Relaxed surfaces of GaFe7Co4 (Cmmm)

Miller indices refer to the conventional cell with roughly a = 12.1 Å, b = 4.0 Å, c = 5.7 Å. A slab's termination, or an adsorbate's site, needn't be the most stable one. Unless it was free, the lattice is the bulk crystal's, which may come from another functional.

A (100) slab (8 Co, 14 Fe and 2 Ga atoms, net moment 52.4 μB), relaxed in r2SCAN with the first 8 atoms held:
24
Lattice="4.057 0 0 0 5.6522 0 0 0 24.2103" pbc="T T F"
Ga 0 0 11.099
Fe 2.028 1.452 11.099
Fe 0 2.826 11.099
Fe 2.028 4.201 11.099
Fe 2.028 0 13.112
Co 0 1.434 13.139
Fe 2.028 2.826 13.129
Co 0 4.218 13.139
Fe 0 0 7.102
Co 2.028 1.413 7.127
Fe 0 2.826 7.095
Co 2.028 4.239 7.127
Co 0 1.437 9.048
Co 0 4.215 9.048
Fe 2.028 0 9.071
Fe 2.028 2.826 9.055
Fe 0 0 15.122
Co 2.028 1.423 15.103
Fe 0 2.826 15.105
Co 2.028 4.229 15.103
Fe 0 1.454 17.125
Fe 2.028 2.826 17.085
Fe 0 4.198 17.125
Ga 2.028 0 17.269

A (001) slab (8 Co, 14 Fe and 2 Ga atoms, net moment 53.9 μB), relaxed in r2SCAN with the first 12 atoms held:
24
Lattice="4.057 0 0 -2.0285 6.0418 0 0 0 24.0104" pbc="T T F"
Fe 0 0 9.896
Fe 2.028 2.031 9.896
Fe 0 4.011 9.896
Fe 2.028 0 11.271
Co 0 2.041 11.288
Co 2.028 4.001 11.288
Ga 0 0 12.722
Fe 2.028 2.013 12.722
Fe 0 4.029 12.722
Fe 2.028 0 14.174
Co 0 2.041 14.156
Co 2.028 4.001 14.156
Ga 0 0 7.025
Fe 2.028 1.939 7.13
Fe 0 4.103 7.13
Co 0 2.05 8.439
Co 2.028 3.992 8.439
Fe 2.028 0 8.49
Fe 0 0 15.544
Fe 2.028 2.055 15.602
Fe 0 3.986 15.602
Co 0 1.911 16.893
Co 2.028 4.131 16.893
Fe 2.028 0 17.042

A (312) slab (24 Co, 42 Fe and 6 Ga atoms, net moment 157.2 μB), relaxed in r2SCAN:
72
Lattice="8.5185 0 0 -2.836 8.0927 0 0 0 24.2449" pbc="T T F"
Fe 6.033 0.647 6.992
Ga 7.489 2.668 6.955
Fe 0.46 4.673 7.021
Fe 3.648 1.277 7.13
Fe 2.815 3.941 7.112
Fe 6.534 5.299 7.144
Co 4.192 5.957 7.144
Co 1.347 1.958 7.187
Co 5.085 3.261 7.189
Fe 1.839 6.705 7.158
Co -0.551 7.311 7.162
Fe 5.619 7.979 7.153
Fe 1.805 0.572 9.097
Fe 7.975 1.283 9.104
Fe 5.591 1.922 9.103
Co 3.223 2.579 9.091
Fe 0.85 3.301 9.094
Co 7.009 3.964 9.126
Fe 4.642 4.62 9.116
Fe 2.259 5.296 9.066
Fe -0.097 5.979 9.1
Co 6.092 6.633 9.107
Ga 3.692 7.352 9.112
Co 1.295 8.017 9.109
Co 6.038 0.59 11.147
Fe 3.671 1.243 11.127
Fe 1.284 1.913 11.083
Fe 7.455 2.602 11.121
Co 5.13 3.251 11.125
Ga 2.73 3.946 11.121
Co 0.334 4.628 11.118
Fe 6.53 5.277 11.114
Fe 4.179 5.975 11.148
Fe 1.788 6.639 11.12
Co -0.574 7.289 11.086
Fe 5.575 7.991 11.119
Ga 1.769 0.55 13.124
Co 7.888 1.245 13.12
Fe 5.563 1.894 13.123
Fe 0.828 3.253 13.118
Co 6.98 3.906 13.097
Fe 4.607 4.598 13.125
Fe -0.125 5.95 13.125
Fe 6.003 6.614 13.096
Fe 3.651 7.313 13.131
Co 1.329 7.961 13.127
Fe 3.215 2.583 13.162
Co 2.237 5.3 13.159
Co 6.009 0.533 15.119
Fe 7.427 2.575 15.142
Fe 5.043 3.214 15.141
Fe 2.694 3.924 15.148
Co 0.368 4.572 15.136
Ga 6.49 5.237 15.133
Co 4.09 5.956 15.138
Fe 1.76 6.61 15.144
Fe 5.54 7.969 15.129
Fe 3.649 1.195 15.151
Co 1.276 1.917 15.154
Fe -0.596 7.294 15.179
Fe 1.685 0.555 17.133
Co 7.933 1.235 17.056
Co 3.152 2.539 17.058
Fe 0.851 3.22 17.115
Fe 4.563 4.61 17.092
Co 2.214 5.278 17.083
Fe -0.176 5.884 17.087
Co 5.99 6.632 17.1
Fe 3.648 7.29 17.101
Fe 1.203 7.916 17.224
Ga 5.529 1.828 17.29
Fe 6.984 3.849 17.253

A (010) slab (24 Co, 42 Fe and 6 Ga atoms, net moment 157.3 μB), relaxed in r2SCAN:
72
Lattice="5.6522 0 0 0 12.0835 0 0 0 24.2824" pbc="T T F"
Ga 0 0 6.859
Fe 1.435 6.042 6.97
Fe 4.217 6.042 6.97
Fe 2.826 0 7.081
Fe 2.826 3.969 7.108
Fe 2.826 8.115 7.108
Co 1.403 2.035 7.161
Co 4.249 2.035 7.161
Fe 0 4.013 7.172
Fe 0 8.07 7.172
Co 1.403 10.048 7.161
Co 4.249 10.048 7.161
Fe 1.439 0 9.062
Fe 4.214 0 9.062
Fe 0 2.013 9.118
Fe 2.826 2.032 9.096
Co 1.438 4.012 9.112
Co 4.215 4.012 9.112
Ga 0 6.042 9.088
Fe 2.826 6.042 9.052
Co 1.438 8.072 9.112
Co 4.215 8.072 9.112
Fe 0 10.071 9.118
Fe 2.826 10.052 9.096
Ga 0 0 11.112
Fe 2.826 0 11.115
Co 1.434 2.04 11.133
Co 4.218 2.04 11.133
Fe 0 4.033 11.137
Fe 2.826 4.01 11.135
Fe 1.457 6.042 11.123
Fe 4.195 6.042 11.123
Fe 0 8.051 11.137
Fe 2.826 8.073 11.135
Co 1.434 10.044 11.133
Co 4.218 10.044 11.133
Fe 0 2.009 13.146
Fe 2.826 2.032 13.147
Co 1.434 4.002 13.149
Co 4.218 4.002 13.149
Co 1.434 8.082 13.149
Co 4.218 8.082 13.149
Fe 0 10.074 13.146
Fe 2.826 10.052 13.147
Fe 1.457 0 13.159
Fe 4.195 0 13.159
Ga 0 6.042 13.17
Fe 2.826 6.042 13.167
Ga 0 0 15.195
Fe 2.826 0 15.231
Co 1.438 2.03 15.17
Co 4.215 2.03 15.17
Fe 0 4.029 15.164
Fe 2.826 4.01 15.186
Fe 1.439 6.042 15.22
Fe 4.214 6.042 15.22
Fe 0 8.055 15.164
Fe 2.826 8.074 15.186
Co 1.438 10.054 15.17
Co 4.215 10.054 15.17
Fe 0 2.029 17.111
Co 1.403 4.006 17.121
Co 4.249 4.006 17.121
Co 1.403 8.077 17.121
Co 4.249 8.077 17.121
Fe 0 10.055 17.111
Fe 2.826 2.073 17.174
Fe 2.826 6.042 17.201
Fe 2.826 10.01 17.174
Fe 1.435 0 17.313
Fe 4.217 0 17.313
Ga 0 6.042 17.423
